Relaxed structures from a DFT study of Si on Ga's site at the coherent twin boundary on (111) in GaP (F-43m); a rotation twin

They can include metastable forms, forms that only their symmetry keeps from distorting, and reference structures, such as a clean host or a free molecule. Many lattices were held, and may come from another functional. Learned potentials proposed many of the starting structures, and made any amorphous part.

A periodic cell with the fault and a point defect at one site (143 Ga, 144 P and 1 Si atoms, charge +1), relaxed in r2SCAN:
288
Lattice="11.5961 -6.695 0 0 13.3901 0 0 0 37.8991" pbc="T T T"
P 5.8 -3.346 2.355
P 9.664 -3.345 2.354
P 0.002 0.002 2.353
P 3.867 0.002 2.353
P 7.732 0.002 2.353
P 1.934 3.35 2.353
P 5.8 3.35 2.353
P 9.666 3.35 2.354
P 0.001 6.698 2.355
P 3.867 6.697 2.353
P 7.733 6.698 2.354
P 1.934 10.044 2.354
Ga 7.732 -4.461 3.142
Ga 1.934 -1.114 3.137
Ga 5.8 -1.114 3.137
Ga 9.664 -1.114 3.139
Ga 0.001 2.234 3.137
Ga 3.867 2.234 3.137
Ga 7.733 2.234 3.137
Ga 1.934 5.582 3.137
Ga 5.8 5.582 3.137
Ga 9.665 5.582 3.138
Ga 0.002 8.929 3.142
Ga 3.867 8.928 3.139
P 7.732 -4.462 5.516
P 1.934 -1.115 5.509
P 5.799 -1.116 5.509
P 9.664 -1.114 5.511
P 0 2.233 5.509
P 3.866 2.233 5.508
P 7.732 2.233 5.509
P 1.933 5.581 5.509
P 5.8 5.581 5.509
P 9.665 5.581 5.51
P 0.001 8.928 5.516
P 3.866 8.927 5.511
Ga 9.666 -5.579 6.296
Ga 3.866 -2.231 6.292
Ga 7.732 -2.229 6.296
Ga 1.933 1.117 6.289
Ga 5.8 1.116 6.288
Ga 9.663 1.116 6.296
Ga 0 4.464 6.292
Ga 3.866 4.465 6.288
Ga 7.733 4.465 6.291
Ga 1.935 7.811 6.296
Ga 5.798 7.811 6.296
Ga 0.001 11.161 6.296
P 9.668 -5.58 8.67
P 7.729 -2.228 8.67
P 11.594 -2.231 8.664
P 1.934 1.116 8.662
P 5.797 1.116 8.661
P 9.659 1.115 8.67
P 3.865 4.462 8.661
P 7.733 4.464 8.664
P 1.935 7.807 8.67
P 5.796 7.807 8.67
P 0.002 11.162 8.67
P 3.865 11.156 8.664
Ga 3.866 -0.001 9.443
Ga 1.932 3.348 9.443
Ga 5.799 3.348 9.442
Ga 9.662 -3.347 9.453
Ga 0.007 0.003 9.463
Ga 7.724 0.004 9.463
Ga 11.594 0 9.453
Ga 9.665 3.348 9.453
Ga 3.866 6.686 9.463
Ga 7.733 6.696 9.453
Ga 1.933 10.04 9.453
Ga 5.798 10.04 9.453
P 9.658 -3.345 11.838
P 3.864 -0.01 11.832
P 11.589 0 11.838
P 1.925 3.35 11.831
P 5.804 3.35 11.831
P 9.667 3.349 11.838
P 7.736 6.695 11.838
P 1.933 10.034 11.838
P 5.796 10.034 11.838
P 0.012 0.005 11.857
P 7.717 0.006 11.858
P 3.864 6.678 11.858
Ga 9.666 -5.575 12.627
Ga 7.723 -2.233 12.627
Ga 11.586 -2.229 12.621
Ga 1.954 1.127 12.613
Ga 5.774 1.127 12.613
Ga 9.658 1.12 12.627
Ga 3.864 4.435 12.613
Ga 7.738 4.466 12.621
Ga 1.928 7.803 12.627
Ga 5.8 7.802 12.627
Ga 3.864 11.146 12.621
Ga 0.006 11.156 12.627
P 9.68 -5.576 14.994
P 7.714 -2.223 14.994
P 11.583 -2.228 14.99
P 9.643 1.119 14.994
P 1.998 1.152 15.022
P 5.729 1.152 15.022
P 3.864 4.383 15.022
P 7.741 4.467 14.99
P 1.934 7.789 14.994
P 5.793 7.789 14.994
P 3.864 11.142 14.99
P 0.013 11.168 14.994
Ga 5.773 -1.13 15.803
Ga 9.649 -1.112 15.791
Si 3.863 2.228 15.785
Ga 11.594 2.229 15.789
Ga 0 2.254 15.803
Ga 7.727 2.254 15.802
Ga 1.91 5.561 15.803
Ga 5.817 5.561 15.803
Ga 9.674 5.583 15.791
Ga 3.863 8.909 15.791
Ga 7.729 8.923 15.789
Ga 1.954 12.26 15.803
P 3.864 2.228 18.067
P 11.594 2.228 18.15
P 7.729 8.923 18.15
P 11.588 -4.47 18.156
P 5.802 -1.124 18.156
P 9.661 -1.119 18.152
P 7.735 2.225 18.156
P 1.93 5.583 18.156
P 5.797 5.583 18.156
P 9.662 5.576 18.152
P 3.863 8.923 18.152
P 1.925 12.266 18.156
Ga 9.654 -3.347 18.95
Ga 3.863 -0.025 18.925
Ga 11.587 0.001 18.95
Ga 9.669 3.347 18.949
Ga 1.913 3.354 18.925
Ga 5.814 3.355 18.925
Ga 7.736 6.696 18.95
Ga 1.93 10.031 18.95
Ga 5.797 10.031 18.95
Ga 7.733 -0.006 18.952
Ga 3.863 6.697 18.952
Ga 11.589 6.688 18.952
P 9.662 -3.352 21.307
P 3.864 0.011 21.287
P 7.73 -0.003 21.309
P 1.943 3.338 21.286
P 5.785 3.338 21.287
P 9.661 3.343 21.307
P 0 6.693 21.307
P 3.864 6.694 21.309
P 7.728 6.693 21.307
P 11.593 6.692 21.309
P 1.93 10.041 21.307
P 5.798 10.041 21.307
Ga 3.864 -2.228 22.089
Ga 7.731 -2.235 22.103
Ga 1.93 1.113 22.096
Ga 5.798 1.112 22.096
Ga 9.663 1.113 22.103
Ga 0.003 4.458 22.089
Ga 3.864 4.463 22.096
Ga 7.724 4.458 22.089
Ga 11.593 4.46 22.103
Ga 1.931 7.81 22.103
Ga 5.796 7.81 22.103
Ga 9.66 7.808 22.103
P 3.864 -2.228 24.452
P 7.731 -2.233 24.462
P 1.933 1.115 24.456
P 5.796 1.115 24.457
P 9.663 1.114 24.462
P 0.004 4.459 24.452
P 3.865 4.461 24.456
P 7.725 4.459 24.452
P 11.595 4.462 24.462
P 1.932 7.81 24.462
P 5.797 7.81 24.462
P 9.662 7.809 24.462
Ga 9.666 -1.119 25.249
Ga 9.659 5.576 25.249
Ga 3.864 8.929 25.249
Ga 1.932 -1.116 25.251
Ga 5.797 -1.116 25.251
Ga 0 2.23 25.251
Ga 3.864 2.23 25.252
Ga 7.729 2.23 25.251
Ga 1.933 5.577 25.251
Ga 5.796 5.578 25.251
Ga -0.001 8.926 25.254
Ga 7.73 8.925 25.254
P 7.731 -4.463 27.614
P 1.933 -1.115 27.612
P 5.798 -1.115 27.612
P 9.665 -1.117 27.611
P 0.001 2.232 27.612
P 3.865 2.232 27.613
P 7.73 2.232 27.612
P 1.933 5.579 27.612
P 5.798 5.579 27.612
P 9.662 5.578 27.611
P 0 8.927 27.614
P 3.865 8.929 27.611
Ga 5.798 -3.347 28.409
Ga 9.664 -3.348 28.409
Ga -0.001 0 28.407
Ga 3.865 0 28.409
Ga 7.732 0 28.407
Ga 1.933 3.348 28.409
Ga 5.798 3.348 28.409
Ga 9.663 3.347 28.409
Ga 0.001 6.695 28.409
Ga 3.865 6.696 28.407
Ga 7.73 6.695 28.409
Ga 1.933 10.043 28.409
P 5.799 -3.346 30.785
P 9.665 -3.346 30.785
P 0.001 0.001 30.784
P 3.866 0.002 30.785
P 7.732 0.001 30.783
P 1.934 3.349 30.785
P 5.799 3.349 30.785
P 9.664 3.349 30.785
P 0.001 6.696 30.785
P 3.866 6.697 30.783
P 7.732 6.696 30.784
P 1.934 10.044 30.785
Ga 7.732 -4.462 31.576
Ga 1.934 -1.114 31.576
Ga 5.8 -1.114 31.576
Ga 9.665 -1.114 31.576
Ga 0.001 2.233 31.576
Ga 3.866 2.233 31.576
Ga 7.732 2.233 31.576
Ga 1.934 5.581 31.576
Ga 5.799 5.581 31.576
Ga 9.664 5.581 31.576
Ga 0.001 8.929 31.576
Ga 3.866 8.928 31.576
P 7.732 -4.461 33.94
P 1.934 -1.113 33.941
P 5.8 -1.113 33.941
P 9.665 -1.113 33.941
P 0.001 2.234 33.941
P 3.867 2.234 33.941
P 7.732 2.234 33.941
P 1.934 5.582 33.941
P 5.799 5.582 33.941
P 9.665 5.582 33.941
P 0.001 8.929 33.94
P 3.867 8.929 33.941
Ga 9.665 -5.576 34.728
Ga 3.867 -2.229 34.728
Ga 7.732 -2.229 34.728
Ga 1.934 1.119 34.728
Ga 5.8 1.118 34.728
Ga 9.665 1.119 34.728
Ga 0.001 4.466 34.728
Ga 3.867 4.466 34.728
Ga 7.733 4.466 34.728
Ga 1.934 7.814 34.728
Ga 5.8 7.813 34.728
Ga 0.002 11.161 34.728
P 9.665 -5.576 37.096
P 3.867 -2.229 37.097
P 7.732 -2.229 37.096
P 1.935 1.119 37.096
P 5.8 1.119 37.096
P 9.665 1.119 37.096
P 0.001 4.466 37.097
P 3.867 4.466 37.096
P 7.733 4.466 37.097
P 1.934 7.814 37.096
P 5.8 7.814 37.096
P 0.002 11.161 37.096
Ga 5.8 -3.345 37.883
Ga 9.665 -3.344 37.883
Ga 0.002 0.003 37.882
Ga 3.867 0.003 37.882
Ga 7.733 0.003 37.882
Ga 1.934 3.351 37.882
Ga 5.8 3.351 37.883
Ga 9.666 3.35 37.883
Ga 0.002 6.698 37.883
Ga 3.867 6.698 37.882
Ga 7.733 6.698 37.883
Ga 1.934 10.045 37.883

A periodic cell with the fault and a point defect at one site (143 Ga, 144 P and 1 Si atoms, charge +1), relaxed in r2SCAN:
288
Lattice="11.5961 -6.695 0 0 13.3901 0 0 0 37.8991" pbc="T T T"
P 9.682 -3.355 2.356
P 5.795 -3.33 2.356
P 7.742 -0.008 2.35
P 3.865 0.077 2.384
P 2 3.308 2.384
P 5.73 3.308 2.384
P 9.645 3.34 2.356
P 0.014 6.682 2.356
P 3.865 6.707 2.35
P 7.716 6.682 2.356
P 11.584 6.688 2.35
P 1.936 10.061 2.356
Si 3.866 2.231 3.148
Ga 7.732 -4.464 3.15
Ga 1.912 -1.102 3.164
Ga 5.819 -1.102 3.164
Ga 9.676 -1.124 3.152
Ga 0.003 2.205 3.164
Ga 7.729 2.205 3.164
Ga 1.956 5.589 3.164
Ga 5.775 5.59 3.164
Ga 9.651 5.571 3.153
Ga 0 8.926 3.151
Ga 3.865 8.94 3.152
P 3.867 2.229 5.43
P 7.733 -4.466 5.511
P 11.592 -4.463 5.517
P 5.802 -1.126 5.518
P 9.666 -1.118 5.513
P 7.74 2.232 5.518
P 1.93 5.581 5.518
P 5.806 5.581 5.518
P 9.666 5.577 5.513
P 0.002 8.925 5.511
P 3.868 8.925 5.513
P 1.934 12.264 5.517
Ga 7.741 -2.239 6.311
Ga 11.594 -2.232 6.312
Ga 1.917 1.102 6.287
Ga 5.819 1.102 6.287
Ga 9.673 1.11 6.311
Ga 3.868 4.482 6.287
Ga 7.739 4.464 6.313
Ga 11.592 4.456 6.311
Ga 1.935 7.817 6.311
Ga 5.801 7.816 6.31
Ga 9.658 7.805 6.311
Ga 3.868 11.151 6.313
P 1.949 1.119 8.647
P 5.791 1.119 8.647
P 3.87 4.447 8.648
P 9.669 -5.581 8.667
P 7.734 -2.235 8.667
P 9.667 1.114 8.667
P 0.003 4.461 8.668
P 7.737 4.461 8.669
P 1.936 7.806 8.667
P 5.804 7.806 8.667
P 0.006 11.155 8.667
P 3.87 11.153 8.669
Ga 9.667 -3.35 9.468
Ga 0.01 0 9.454
Ga 3.87 -0.006 9.462
Ga 7.731 -0.001 9.454
Ga 1.936 3.345 9.461
Ga 5.805 3.345 9.462
Ga 9.67 3.345 9.468
Ga 0.003 6.692 9.468
Ga 3.87 6.686 9.454
Ga 7.738 6.692 9.468
Ga 1.938 10.037 9.468
Ga 5.803 10.037 9.468
P 9.667 -3.35 11.838
P 0.008 -0.001 11.829
P 3.87 -0.003 11.833
P 7.731 -0.001 11.829
P 1.938 3.344 11.833
P 5.802 3.344 11.834
P 9.668 3.345 11.838
P 0.003 6.692 11.838
P 3.87 6.687 11.829
P 7.736 6.692 11.838
P 1.938 10.038 11.838
P 5.802 10.038 11.838
Ga 9.67 -5.582 12.629
Ga 3.869 -2.234 12.631
Ga 7.733 -2.233 12.629
Ga 1.938 1.113 12.63
Ga 5.801 1.113 12.63
Ga 9.665 1.113 12.629
Ga 0.004 4.46 12.631
Ga 3.869 4.459 12.63
Ga 7.735 4.46 12.631
Ga 1.938 7.805 12.629
Ga 5.801 7.805 12.629
Ga 0.005 11.157 12.629
P 9.668 -5.582 14.99
P 3.869 -2.233 14.992
P 7.734 -2.233 14.99
P 1.937 1.114 14.991
P 5.801 1.113 14.991
P 9.666 1.113 14.99
P 0.004 4.461 14.992
P 3.869 4.461 14.991
P 7.734 4.461 14.992
P 1.937 7.808 14.99
P 5.801 7.808 14.99
P 0.004 11.157 14.99
Ga 7.734 -4.466 15.779
Ga 1.936 -1.118 15.783
Ga 5.801 -1.118 15.783
Ga 9.667 -1.118 15.782
Ga 0.003 2.229 15.782
Ga 3.868 2.229 15.783
Ga 7.734 2.229 15.783
Ga 1.936 5.577 15.783
Ga 5.801 5.577 15.783
Ga 9.666 5.577 15.782
Ga 0.003 8.925 15.779
Ga 3.868 8.924 15.782
P 7.733 -4.465 18.145
P 1.935 -1.117 18.147
P 5.8 -1.117 18.147
P 9.666 -1.117 18.146
P 0.002 2.23 18.146
P 3.868 2.23 18.147
P 7.733 2.23 18.147
P 1.935 5.578 18.147
P 5.8 5.578 18.147
P 9.666 5.578 18.146
P 0.002 8.926 18.145
P 3.867 8.926 18.146
Ga 5.8 -3.349 18.936
Ga 9.665 -3.349 18.935
Ga 0.002 -0.001 18.937
Ga 3.867 -0.001 18.936
Ga 7.733 -0.001 18.936
Ga 1.934 3.346 18.936
Ga 5.8 3.346 18.937
Ga 9.665 3.346 18.935
Ga 0.002 6.694 18.936
Ga 3.867 6.694 18.936
Ga 7.733 6.694 18.935
Ga 1.934 10.041 18.935
P 5.798 -3.347 21.302
P 9.663 -3.347 21.302
P 0 0 21.303
P 3.865 0 21.303
P 7.731 0 21.302
P 1.933 3.348 21.302
P 5.798 3.348 21.303
P 9.664 3.348 21.302
P 0 6.696 21.302
P 3.865 6.695 21.302
P 7.731 6.696 21.302
P 1.933 10.043 21.302
Ga 9.663 -5.578 22.09
Ga 3.865 -2.231 22.091
Ga 7.73 -2.231 22.09
Ga 1.932 1.116 22.091
Ga 5.798 1.116 22.091
Ga 9.663 1.117 22.09
Ga -0.001 4.464 22.09
Ga 3.865 4.464 22.091
Ga 7.731 4.464 22.091
Ga 1.932 7.811 22.09
Ga 5.798 7.811 22.09
Ga 0 11.159 22.09
P 9.661 -5.577 24.458
P 3.863 -2.23 24.459
P 7.729 -2.23 24.458
P 11.594 -2.23 24.459
P 1.931 1.118 24.459
P 5.796 1.118 24.459
P 9.661 1.118 24.458
P 3.863 4.465 24.459
P 7.728 4.465 24.459
P 11.594 4.465 24.458
P 1.93 7.813 24.458
P 5.796 7.813 24.458
Ga 7.728 -4.462 25.245
Ga 11.594 -4.461 25.245
Ga 1.93 -1.114 25.245
Ga 5.796 -1.114 25.245
Ga 9.661 -1.114 25.244
Ga 3.863 2.234 25.245
Ga 7.729 2.233 25.245
Ga 11.594 2.234 25.245
Ga 1.931 5.581 25.245
Ga 5.795 5.581 25.245
Ga 9.661 5.581 25.244
Ga 3.863 8.928 25.244
P 7.727 -4.46 27.613
P 11.592 -4.461 27.614
P 1.928 -1.113 27.614
P 5.794 -1.113 27.614
P 9.659 -1.113 27.613
P 3.861 2.235 27.614
P 7.727 2.234 27.614
P 11.592 2.235 27.613
P 1.929 5.583 27.614
P 5.793 5.583 27.614
P 9.659 5.582 27.613
P 3.861 8.93 27.613
Ga 11.591 -6.693 28.406
Ga 5.793 -3.345 28.403
Ga 9.659 -3.344 28.403
Ga 3.861 0.003 28.403
Ga 7.727 0.002 28.405
Ga 11.591 0.003 28.403
Ga 1.928 3.351 28.403
Ga 5.794 3.351 28.403
Ga 9.659 3.351 28.403
Ga 3.861 6.699 28.405
Ga 7.726 6.698 28.403
Ga 1.929 10.046 28.403
P 5.794 -3.344 30.786
P 9.659 -3.345 30.786
P 3.861 0.002 30.787
P 7.728 0.002 30.79
P 11.592 0.003 30.786
P 1.928 3.351 30.787
P 5.794 3.351 30.787
P 9.659 3.35 30.786
P 3.861 6.7 30.79
P 7.726 6.698 30.786
P 11.59 6.697 30.79
P 1.928 10.046 30.786
Ga 7.727 -4.46 31.57
Ga 11.591 -4.46 31.571
Ga 1.928 -1.114 31.571
Ga 5.794 -1.113 31.571
Ga 9.662 -1.115 31.576
Ga 3.861 2.235 31.568
Ga 7.727 2.235 31.571
Ga 11.592 2.235 31.57
Ga 1.928 5.583 31.571
Ga 5.794 5.583 31.571
Ga 9.656 5.58 31.576
Ga 3.861 8.933 31.576
P 7.727 -4.461 33.941
P 11.59 -4.462 33.944
P 5.796 -1.115 33.944
P 9.667 -1.117 33.949
P 3.861 2.234 33.94
P 7.729 2.233 33.944
P 11.592 2.234 33.941
P 1.928 5.584 33.944
P 5.794 5.584 33.944
P 9.652 5.577 33.95
P 3.862 8.937 33.949
P 1.927 12.275 33.944
Ga 3.862 -2.219 34.735
Ga 7.731 -2.231 34.725
Ga 1.928 1.118 34.715
Ga 5.795 1.117 34.715
Ga 9.662 1.116 34.725
Ga 0.005 4.46 34.736
Ga 3.861 4.467 34.715
Ga 7.719 4.461 34.736
Ga 11.589 4.464 34.725
Ga 1.93 7.817 34.725
Ga 5.794 7.817 34.725
Ga 9.657 7.811 34.725
P 3.863 -2.216 37.118
P 7.734 -2.234 37.098
P 1.923 1.113 37.092
P 5.803 1.112 37.092
P 9.666 1.113 37.098
P 0.011 4.457 37.118
P 3.863 4.473 37.092
P 7.715 4.457 37.118
P 11.587 4.461 37.098
P 1.931 7.819 37.098
P 5.795 7.818 37.098
P 9.655 7.808 37.098
Ga 9.665 -3.353 37.886
Ga 5.799 -3.34 37.886
Ga 3.863 0.027 37.872
Ga 7.738 -0.005 37.879
Ga 1.954 3.335 37.873
Ga 5.773 3.335 37.872
Ga 9.657 3.342 37.886
Ga 0.005 6.696 37.886
Ga 3.863 6.706 37.879
Ga 7.721 6.695 37.886
Ga 11.584 6.69 37.879
Ga 1.927 10.05 37.886

A periodic cell with the fault and a point defect at one site (143 Ga, 144 P and 1 Si atoms, charge +1), relaxed in r2SCAN:
288
Lattice="11.5961 -6.695 0 0 13.3901 0 0 0 37.8991" pbc="T T T"
Ga 5.81 -3.352 -0.003
Ga 9.686 -3.334 0.008
Ga 3.863 -0.024 0.008
Ga 5.785 3.343 -0.003
Ga 1.908 3.361 0.009
Ga 9.641 3.365 0.009
Ga -0.001 6.712 -0.002
Ga 7.732 6.672 0.009
Ga 1.954 10.059 0.009
P 11.594 -6.692 2.273
P 5.797 -3.344 2.358
P 9.656 -3.34 2.362
P 3.87 0.006 2.362
P 7.729 0.003 2.357
P 11.594 0.004 2.359
P 9.661 3.344 2.362
P 1.936 3.355 2.362
P 5.796 3.35 2.358
P 3.864 6.698 2.357
P 7.723 6.701 2.362
P 1.932 10.038 2.362
Ga 11.594 -4.439 3.131
Ga 1.949 -1.123 3.131
Ga 9.644 5.572 3.131
Ga 7.724 -4.457 3.158
Ga 5.803 -1.116 3.155
Ga 9.661 -1.105 3.156
Ga 3.868 2.238 3.158
Ga 7.723 2.231 3.156
Ga 11.594 2.23 3.158
Ga 1.932 5.59 3.156
Ga 5.79 5.579 3.156
Ga 3.87 8.925 3.155
P 7.728 -4.46 5.515
P 11.595 -4.474 5.493
P 1.92 -1.107 5.492
P 5.796 -1.112 5.513
P 9.661 -1.114 5.513
P 3.865 2.235 5.515
P 7.731 2.234 5.513
P 11.594 2.233 5.515
P 1.932 5.581 5.513
P 5.797 5.583 5.513
P 9.673 5.589 5.493
P 3.862 8.929 5.513
Ga 9.66 -5.575 6.302
Ga 3.859 -2.226 6.294
Ga 7.728 -2.228 6.308
Ga 11.595 -2.235 6.295
Ga 1.933 1.12 6.302
Ga 5.798 1.119 6.308
Ga 9.662 1.117 6.308
Ga 3.865 4.467 6.308
Ga 7.735 4.469 6.295
Ga 11.595 4.465 6.302
Ga 1.931 7.812 6.308
Ga 5.795 7.814 6.308
P 9.663 -5.578 8.661
P 3.859 -2.228 8.656
P 7.729 -2.231 8.666
P 1.931 1.116 8.661
P 5.798 1.117 8.666
P 9.663 1.116 8.666
P -0.001 4.459 8.656
P 3.865 4.464 8.666
P 7.734 4.467 8.657
P 1.932 7.811 8.666
P 5.797 7.813 8.665
P -0.001 11.161 8.661
Ga 5.794 -3.344 9.459
Ga 9.663 -3.347 9.46
Ga -0.001 0.002 9.462
Ga 3.864 0.002 9.46
Ga 7.73 0.001 9.463
Ga 1.932 3.347 9.46
Ga 9.664 3.349 9.46
Ga 5.801 3.35 9.459
Ga -0.001 6.692 9.459
Ga 3.865 6.696 9.463
Ga 7.731 6.697 9.46
Ga 1.931 10.044 9.46
P 11.595 -6.694 11.835
P 5.795 -3.345 11.833
P 9.662 -3.347 11.834
P 3.864 0.001 11.834
P 7.73 0.001 11.836
P 11.595 -0.001 11.833
P 1.931 3.348 11.834
P 5.798 3.35 11.833
P 9.663 3.349 11.834
P 3.864 6.696 11.836
P 7.73 6.696 11.834
P 1.931 10.044 11.834
Ga 9.662 -5.578 12.628
Ga 3.863 -2.23 12.628
Ga 7.729 -2.231 12.627
Ga 11.595 -2.232 12.628
Ga 1.931 1.117 12.628
Ga 5.797 1.117 12.627
Ga 9.663 1.116 12.627
Ga 3.864 4.464 12.627
Ga 7.73 4.465 12.628
Ga 11.595 4.464 12.628
Ga 1.931 7.811 12.627
Ga 5.797 7.812 12.627
P 9.663 -5.579 14.991
P 3.865 -2.231 14.991
P 7.73 -2.232 14.99
P 1.932 1.116 14.991
P 5.797 1.117 14.99
P 9.663 1.116 14.99
P 0 4.463 14.991
P 3.865 4.463 14.99
P 7.731 4.464 14.991
P 1.932 7.811 14.99
P 5.798 7.812 14.99
P -0.001 11.159 14.991
Ga 7.73 -4.463 15.78
Ga 1.932 -1.116 15.78
Ga 5.798 -1.115 15.779
Ga 9.663 -1.116 15.779
Ga -0.001 2.232 15.78
Ga 3.865 2.232 15.78
Ga 7.731 2.232 15.779
Ga 1.933 5.579 15.779
Ga 5.798 5.58 15.779
Ga 9.663 5.579 15.78
Ga 0 8.927 15.78
Ga 3.865 8.927 15.779
P 7.731 -4.464 18.146
P 1.933 -1.117 18.146
P 5.799 -1.116 18.146
P 9.664 -1.117 18.146
P 0 2.231 18.146
P 3.866 2.231 18.146
P 7.731 2.231 18.146
P 1.933 5.579 18.146
P 5.798 5.579 18.146
P 9.664 5.578 18.146
P 0 8.926 18.146
P 3.866 8.926 18.146
Ga 5.798 -3.348 18.934
Ga 9.664 -3.348 18.934
Ga 0 -0.001 18.934
Ga 3.866 -0.001 18.934
Ga 7.731 -0.001 18.934
Ga 1.933 3.347 18.934
Ga 5.798 3.347 18.934
Ga 9.664 3.346 18.934
Ga 0 6.694 18.934
Ga 3.866 6.694 18.934
Ga 7.731 6.694 18.934
Ga 1.933 10.041 18.934
P 9.665 -3.35 21.302
P 3.867 -0.002 21.302
P 7.733 -0.002 21.302
P 1.934 3.345 21.302
P 5.799 3.345 21.303
P 9.665 3.345 21.303
P 0.002 6.693 21.303
P 3.867 6.693 21.302
P 7.732 6.693 21.302
P 1.935 10.04 21.302
P 5.8 10.04 21.303
P 0.002 13.388 21.302
Ga 7.733 -2.234 22.089
Ga 1.934 1.113 22.089
Ga 5.8 1.113 22.089
Ga 9.665 1.113 22.09
Ga 0.002 4.461 22.089
Ga 3.867 4.461 22.089
Ga 7.732 4.461 22.089
Ga 1.935 7.809 22.089
Ga 5.8 7.808 22.089
Ga 9.665 7.808 22.089
Ga 0.002 11.155 22.089
Ga 3.867 11.156 22.089
P 7.734 -2.234 24.46
P 1.935 1.113 24.459
P 5.801 1.112 24.46
P 9.666 1.113 24.46
P 0.003 4.461 24.459
P 3.867 4.461 24.46
P 7.733 4.46 24.459
P 1.936 7.808 24.46
P 5.801 7.807 24.46
P 9.666 7.808 24.459
P 0.003 11.156 24.459
P 3.868 11.155 24.459
Ga 5.8 -1.12 25.245
Ga 9.666 -1.119 25.245
Ga 0.002 2.229 25.243
Ga 3.868 2.228 25.243
Ga 7.733 2.229 25.245
Ga 1.935 5.576 25.245
Ga 5.8 5.576 25.245
Ga 9.665 5.576 25.243
Ga 0.002 8.924 25.243
Ga 3.868 8.924 25.245
Ga 7.733 8.923 25.243
Ga 1.936 12.271 25.243
P 7.734 -4.466 27.614
P 1.936 -1.119 27.614
P 5.801 -1.119 27.616
P 9.667 -1.117 27.616
P 0.002 2.231 27.614
P 3.867 2.229 27.614
P 7.732 2.23 27.616
P 1.934 5.578 27.616
P 5.8 5.576 27.616
P 9.665 5.576 27.614
P 0.003 8.925 27.614
P 3.869 8.925 27.616
Ga 5.803 -3.351 28.407
Ga 9.665 -3.349 28.402
Ga 0.002 -0.002 28.398
Ga 3.868 -0.002 28.403
Ga 7.733 -0.002 28.402
Ga 1.935 3.345 28.402
Ga 5.798 3.344 28.407
Ga 9.666 3.345 28.403
Ga 0.002 6.696 28.407
Ga 3.867 6.693 28.402
Ga 7.733 6.693 28.402
Ga 1.935 10.04 28.403
P 5.807 -3.352 30.795
P 9.665 -3.346 30.789
P 0.002 -0.001 30.784
P 3.869 -0.002 30.789
P 7.733 -0.001 30.787
P 1.935 3.349 30.788
P 5.793 3.343 30.795
P 9.664 3.345 30.789
P 0.002 6.702 30.795
P 3.867 6.694 30.787
P 7.731 6.693 30.788
P 1.936 10.04 30.789
Ga 7.741 -4.469 31.582
Ga 1.936 -1.117 31.562
Ga 5.803 -1.119 31.572
Ga 9.666 -1.113 31.572
Ga 0.002 2.232 31.562
Ga 3.859 2.226 31.582
Ga 7.73 2.23 31.572
Ga 1.934 5.582 31.572
Ga 5.797 5.577 31.572
Ga 9.664 5.578 31.562
Ga 0.002 8.936 31.583
Ga 3.871 8.925 31.572
P 1.94 -1.119 33.937
P 5.804 -1.118 33.943
P 9.664 -1.109 33.944
P 0.001 2.241 33.937
P 7.726 2.23 33.944
P 1.933 5.586 33.944
P 5.794 5.577 33.944
P 9.657 5.576 33.937
P 3.872 8.925 33.944
P 7.744 -4.47 33.963
P 3.853 2.225 33.963
P 0.001 8.942 33.963
Ga 9.687 -5.591 34.717
Ga 3.875 -2.236 34.724
Ga 7.738 -2.231 34.731
Ga 1.911 1.104 34.717
Ga 5.795 1.111 34.731
Ga 9.661 1.123 34.731
Ga 0.001 4.475 34.724
Ga 3.859 4.464 34.731
Ga 7.723 4.46 34.724
Ga 1.937 7.818 34.731
Ga 5.802 7.806 34.731
Ga 0.001 11.185 34.717
P 9.73 -5.616 37.127
P 3.876 -2.236 37.094
P 7.745 -2.242 37.1
P 1.865 1.079 37.127
P 5.779 1.111 37.1
P 9.666 1.137 37.1
P -0.001 4.479 37.095
P 3.849 4.453 37.1
P 7.718 4.459 37.094
P 1.929 7.832 37.1
P 5.816 7.806 37.1
P -0.001 11.238 37.128
Si 0 0.003 37.891
Ga 7.73 0.002 37.895
Ga 3.865 6.697 37.895
